Relaxed structures: Pmmn RuB2(110) on I41/amd YSi2(103)

5 cells of RuB2(110) on 3 of YSi2(103), with [1-12] along [3-1-1]; the film is strained by +3.0% and −1.8% in the plane and −0.4% along its normal. The learned potential PET-MAD placed the film on the substrate, for up to three pairs of terminations. DFT then relaxed up to 6 Å on each side of the interface, with the rest of the substrate held and the rest of the film rigid, and the same atoms of each slab alone.

The interface (100 B, 50 Ru, 48 Si and 24 Y atoms), relaxed in r2SCAN+rVV10:
222
Lattice="1.9764 9.4018 0 -11.8582 0 0 0 0 38.4" pbc="T T F"
Si -7.912 4.581 7.645
Si -3.96 4.581 7.645
Si -0.007 4.581 7.645
Si -7.906 8.677 8.207
Si -3.953 8.677 8.207
Si 0 8.677 8.207
Y -9.886 2.514 8.49
Y -5.933 2.514 8.49
Y -1.98 2.514 8.49
Si -7.904 0.244 9.041
Si -3.951 0.244 9.041
Si 0.002 0.244 9.041
Y -9.888 6.438 9.104
Y -5.935 6.438 9.104
Y -1.983 6.438 9.104
Si -7.908 4.231 9.905
Si -3.955 4.231 9.905
Si -0.003 4.231 9.905
Si -7.911 1.964 10.669
Si -3.958 1.964 10.669
Si -0.006 1.964 10.669
Si -7.908 5.987 11.437
Si -3.955 5.987 11.437
Si -0.003 5.987 11.437
Y -7.908 9.13 11.418
Y -3.955 9.13 11.418
Y -0.003 9.13 11.418
Y -9.884 3.791 12.216
Y -5.931 3.791 12.216
Y -1.978 3.791 12.216
Si -9.884 6.949 12.18
Si -5.931 6.949 12.18
Si -1.979 6.949 12.18
Si -7.905 1.563 12.937
Si -3.953 1.563 12.937
Si 0 1.563 12.937
Si -9.882 8.747 13.681
Si -5.929 8.747 13.681
Si -1.976 8.747 13.681
Si -4.008 3.399 14.421
Si -0.002 3.385 14.412
Y 0.003 6.507 14.438
Si -7.908 3.366 14.472
Y -3.973 6.541 14.482
Y -7.902 6.55 14.466
Y -1.984 1.179 15.115
Y -9.877 1.174 15.187
Y -5.909 1.177 15.159
Si -2.01 4.306 15.232
Si -9.883 4.318 15.28
Si -5.957 4.33 15.333
Si -1.949 8.293 15.95
Si -9.94 8.39 15.978
Si -5.877 8.44 16.02
Si -9.858 6.174 16.737
Si -2.011 6.063 16.817
Si -5.919 6.19 16.819
Si -3.868 0.723 17.357
Y -0.11 3.616 17.37
Si -0.001 0.695 17.519
Y -3.994 3.686 17.461
Si -7.861 0.777 17.619
Y -7.944 3.822 17.696
Y -7.866 8.047 18.183
Y -0.069 7.84 18.273
Y -3.764 7.988 18.276
Si -1.966 1.509 18.548
Si -5.753 1.555 18.537
Si -9.919 1.752 18.56
Si -10.244 5.241 18.814
Si -2.038 5.017 18.97
Si -5.648 5.814 19.096
B -0.162 4.725 20.003
B -5.3 2.816 20.183
B -10.403 0.854 20.304
B -2.325 2.685 20.257
B -8.993 4.597 20.265
B -4.015 6.468 20.36
B -6.951 6.671 20.411
B -1.763 8.529 20.366
B -7.448 0.814 20.494
B 1.293 8.386 20.529
Ru -3.778 4.256 20.73
Ru -2.191 0.524 20.831
Ru -5.358 0.673 20.815
Ru -8.889 2.409 20.822
Ru -0.16 2.604 20.77
Ru -6.889 4.466 20.771
Ru -1.814 6.41 20.802
Ru -10.513 6.245 20.887
Ru -5.397 8.069 20.961
Ru -8.545 8.195 20.969
B -8.956 0.286 21.205
B -0.023 0.459 21.23
B -3.807 2.171 21.16
B -6.751 2.325 21.195
B -10.512 4.08 21.186
B -1.6 4.145 21.179
B -8.36 6.03 21.233
B -0.262 7.828 21.2
B -3.259 7.927 21.192
B -5.386 5.953 21.351
B -6.036 1.37 22.747
B -9.018 1.467 22.747
B -0.88 3.241 22.695
B -3.862 3.338 22.703
B -7.611 5.112 22.746
B -10.611 5.213 22.738
B -2.493 7.006 22.766
B -5.472 7.112 22.825
B -9.21 8.903 22.82
B -0.32 8.973 22.771
Ru -3.862 1.243 23.196
Ru -10.596 3.119 23.201
Ru -2.327 4.8 23.212
Ru -5.441 4.974 23.242
Ru -0.338 6.872 23.214
Ru -7.041 8.769 23.247
Ru -0.771 1.054 23.266
Ru -7.462 2.929 23.251
Ru -9.066 6.674 23.268
Ru -3.907 8.568 23.264
B -7.482 0.82 23.693
B -10.463 0.928 23.708
B -2.339 2.704 23.679
B -5.312 2.786 23.69
B -9.07 4.567 23.691
B -0.193 4.664 23.688
B -6.917 6.539 23.71
B -3.922 6.451 23.707
B 1.199 8.33 23.709
B -1.773 8.433 23.703
B -0.861 0.079 25.184
B -4.594 1.858 25.18
B -7.581 1.959 25.184
B 0.545 3.738 25.18
B -2.442 3.84 25.184
B -6.175 5.618 25.18
B -9.162 5.72 25.184
B -1.036 7.499 25.18
B -4.024 7.6 25.184
B -7.756 9.379 25.18
Ru -2.453 1.726 25.637
Ru -9.172 3.607 25.637
Ru -4.034 5.487 25.637
Ru 1.104 7.367 25.637
Ru -5.615 9.248 25.637
Ru -11.178 1.536 25.668
Ru -6.04 3.416 25.668
Ru -0.902 5.296 25.668
Ru -7.621 7.177 25.668
Ru -2.483 9.057 25.668
B -6.051 1.303 26.121
B -9.036 1.407 26.123
B -0.913 3.184 26.121
B -3.898 3.287 26.123
B -7.632 5.064 26.121
B -10.617 5.168 26.123
B -2.494 6.944 26.121
B -5.479 7.048 26.123
B -9.213 8.825 26.121
B -0.34 8.928 26.123
B -8.296 0.472 27.596
B -11.277 0.569 27.603
B -6.139 2.449 27.603
B -3.158 2.353 27.596
B -9.878 4.233 27.596
B -1 4.33 27.603
B -4.739 6.113 27.596
B -7.72 6.21 27.603
B 0.399 7.994 27.596
B -2.581 8.09 27.603
Ru -6.149 0.336 28.008
Ru -1.01 2.217 28.008
Ru -7.73 4.097 28.008
Ru -2.591 5.978 28.008
Ru -9.311 7.858 28.008
Ru -3.028 0.144 28.062
Ru -9.748 2.024 28.062
Ru -4.609 3.905 28.062
Ru 0.529 5.785 28.062
Ru -6.19 7.665 28.062
B -0.869 0.019 28.541
B -4.608 1.794 28.541
B -7.589 1.899 28.541
B 0.53 3.674 28.541
B -2.45 3.78 28.541
B -6.189 5.554 28.541
B -9.17 5.66 28.541
B -1.051 7.435 28.541
B -4.031 7.541 28.541
B -7.77 9.315 28.541
B -6.814 0.942 30.184
B -9.817 1.1 30.177
B -1.675 2.822 30.184
B -4.678 2.981 30.177
B -8.395 4.702 30.184
B 0.46 4.861 30.177
B -3.256 6.583 30.184
B -6.259 6.741 30.177
B -9.976 8.463 30.184
B -1.121 8.622 30.177
Ru -1.539 0.643 30.442
Ru -4.669 0.84 30.416
Ru -8.258 2.524 30.442
Ru 0.469 2.721 30.416
Ru -3.12 4.404 30.442
Ru -6.25 4.601 30.416
Ru -9.839 6.284 30.442
Ru -1.112 6.481 30.416
Ru -4.701 8.165 30.442
Ru -7.831 8.362 30.416
B -8.334 0.378 30.797
B -11.327 0.541 30.821
B -3.196 2.259 30.797
B -6.188 2.421 30.821
B -9.915 4.139 30.797
B -1.05 4.302 30.821
B -4.777 6.019 30.797
B -7.769 6.182 30.821
B 0.362 7.9 30.797
B -2.631 8.062 30.821

The strained slab of Pmmn RuB2(110) alone (100 B and 50 Ru atoms), relaxed in r2SCAN+rVV10:
150
Lattice="1.9764 9.4018 0 -11.8582 0 0 0 0 24" pbc="T T F"
B -7.488 0.807 6.823
B -10.479 0.964 6.84
B -2.349 2.687 6.823
B -5.341 2.845 6.84
B -9.069 4.567 6.823
B -0.203 4.725 6.84
B -3.93 6.448 6.823
B -6.922 6.605 6.84
B 1.208 8.328 6.823
B -1.784 8.486 6.84
Ru -2.266 0.515 7.235
Ru -5.398 0.704 7.211
Ru -8.986 2.396 7.235
Ru -0.259 2.584 7.211
Ru -3.847 4.276 7.235
Ru -6.979 4.464 7.211
Ru 1.292 6.157 7.235
Ru -1.84 6.345 7.211
Ru -5.428 8.037 7.235
Ru -8.56 8.225 7.211
B -8.989 0.26 7.486
B -0.13 0.409 7.47
B -3.85 2.14 7.486
B -6.85 2.29 7.47
B -10.57 4.021 7.486
B -1.712 4.17 7.47
B -5.431 5.901 7.487
B -8.431 6.05 7.47
B -0.293 7.781 7.486
B -3.293 7.931 7.469
B -6.067 1.327 9.102
B -9.055 1.437 9.106
B -0.929 3.207 9.102
B -3.916 3.317 9.105
B -7.648 5.087 9.102
B -10.636 5.198 9.105
B -2.51 6.968 9.102
B -5.497 7.078 9.105
B -9.229 8.848 9.102
B -0.358 8.958 9.105
Ru -0.784 1.015 9.626
Ru -3.905 1.205 9.575
Ru -7.504 2.895 9.626
Ru -10.624 3.085 9.575
Ru -2.365 4.776 9.626
Ru -5.486 4.965 9.575
Ru -9.085 6.656 9.626
Ru -0.347 6.846 9.575
Ru -3.946 8.536 9.626
Ru -7.067 8.726 9.575
B -7.517 0.782 10.042
B -10.499 0.873 10.047
B -2.379 2.663 10.042
B -5.361 2.753 10.047
B -9.098 4.543 10.042
B -0.222 4.634 10.047
B -3.96 6.423 10.042
B -6.942 6.514 10.047
B 1.179 8.304 10.042
B -1.803 8.394 10.047
B -0.888 0.044 11.533
B -4.62 1.823 11.53
B -7.607 1.925 11.533
B 0.518 3.704 11.53
B -2.469 3.805 11.533
B -6.201 5.584 11.53
B -9.188 5.686 11.533
B -1.063 7.464 11.53
B -4.05 7.566 11.533
B -7.782 9.345 11.53
Ru -11.205 1.501 12.018
Ru -2.479 1.692 11.986
Ru -6.066 3.381 12.018
Ru -9.199 3.572 11.986
Ru -0.928 5.262 12.018
Ru -4.06 5.453 11.986
Ru -7.647 7.142 12.018
Ru 1.078 7.333 11.986
Ru -2.509 9.023 12.018
Ru -5.641 9.213 11.986
B -6.078 1.269 12.47
B -9.062 1.372 12.472
B -0.939 3.149 12.47
B -3.924 3.253 12.472
B -7.659 5.03 12.47
B -10.644 5.133 12.472
B -2.52 6.91 12.47
B -5.505 7.013 12.472
B -9.24 8.79 12.47
B -0.367 8.894 12.472
B -8.323 0.438 13.945
B -3.184 2.318 13.945
B -9.904 4.198 13.945
B -4.766 6.079 13.945
B 0.373 7.959 13.945
B -11.303 0.534 13.953
B -6.165 2.415 13.953
B -1.026 4.295 13.953
B -7.746 6.175 13.953
B -2.608 8.056 13.953
Ru -3.054 0.11 14.411
Ru -6.175 0.302 14.357
Ru -9.774 1.99 14.411
Ru -1.037 2.182 14.357
Ru -4.635 3.87 14.411
Ru -7.756 4.063 14.357
Ru 0.503 5.751 14.411
Ru -2.618 5.943 14.357
Ru -6.216 7.631 14.411
Ru -9.337 7.824 14.357
B -4.634 1.759 14.89
B -7.615 1.865 14.89
B 0.504 3.639 14.89
B -2.477 3.745 14.89
B -6.215 5.52 14.89
B -9.196 5.626 14.89
B -1.077 7.4 14.89
B -4.058 7.506 14.89
B -7.797 9.281 14.89
B 1.081 9.386 14.89
B -6.84 0.907 16.533
B -9.843 1.066 16.526
B -1.702 2.787 16.533
B -4.705 2.946 16.526
B -8.421 4.668 16.533
B 0.434 4.827 16.526
B -3.283 6.548 16.533
B -6.286 6.707 16.526
B -10.002 8.428 16.533
B -1.147 8.587 16.526
Ru -1.565 0.609 16.791
Ru -4.695 0.806 16.765
Ru -8.285 2.489 16.791
Ru 0.443 2.686 16.765
Ru -3.146 4.37 16.791
Ru -6.277 4.567 16.765
Ru -9.866 6.25 16.791
Ru -1.138 6.447 16.765
Ru -4.727 8.13 16.791
Ru -7.858 8.327 16.765
B -8.361 0.344 17.146
B -3.222 2.224 17.146
B -9.942 4.105 17.146
B -4.803 5.985 17.146
B 0.335 7.865 17.146
B -11.353 0.506 17.17
B -6.215 2.387 17.17
B -1.076 4.267 17.17
B -7.796 6.148 17.17
B -2.657 8.028 17.17
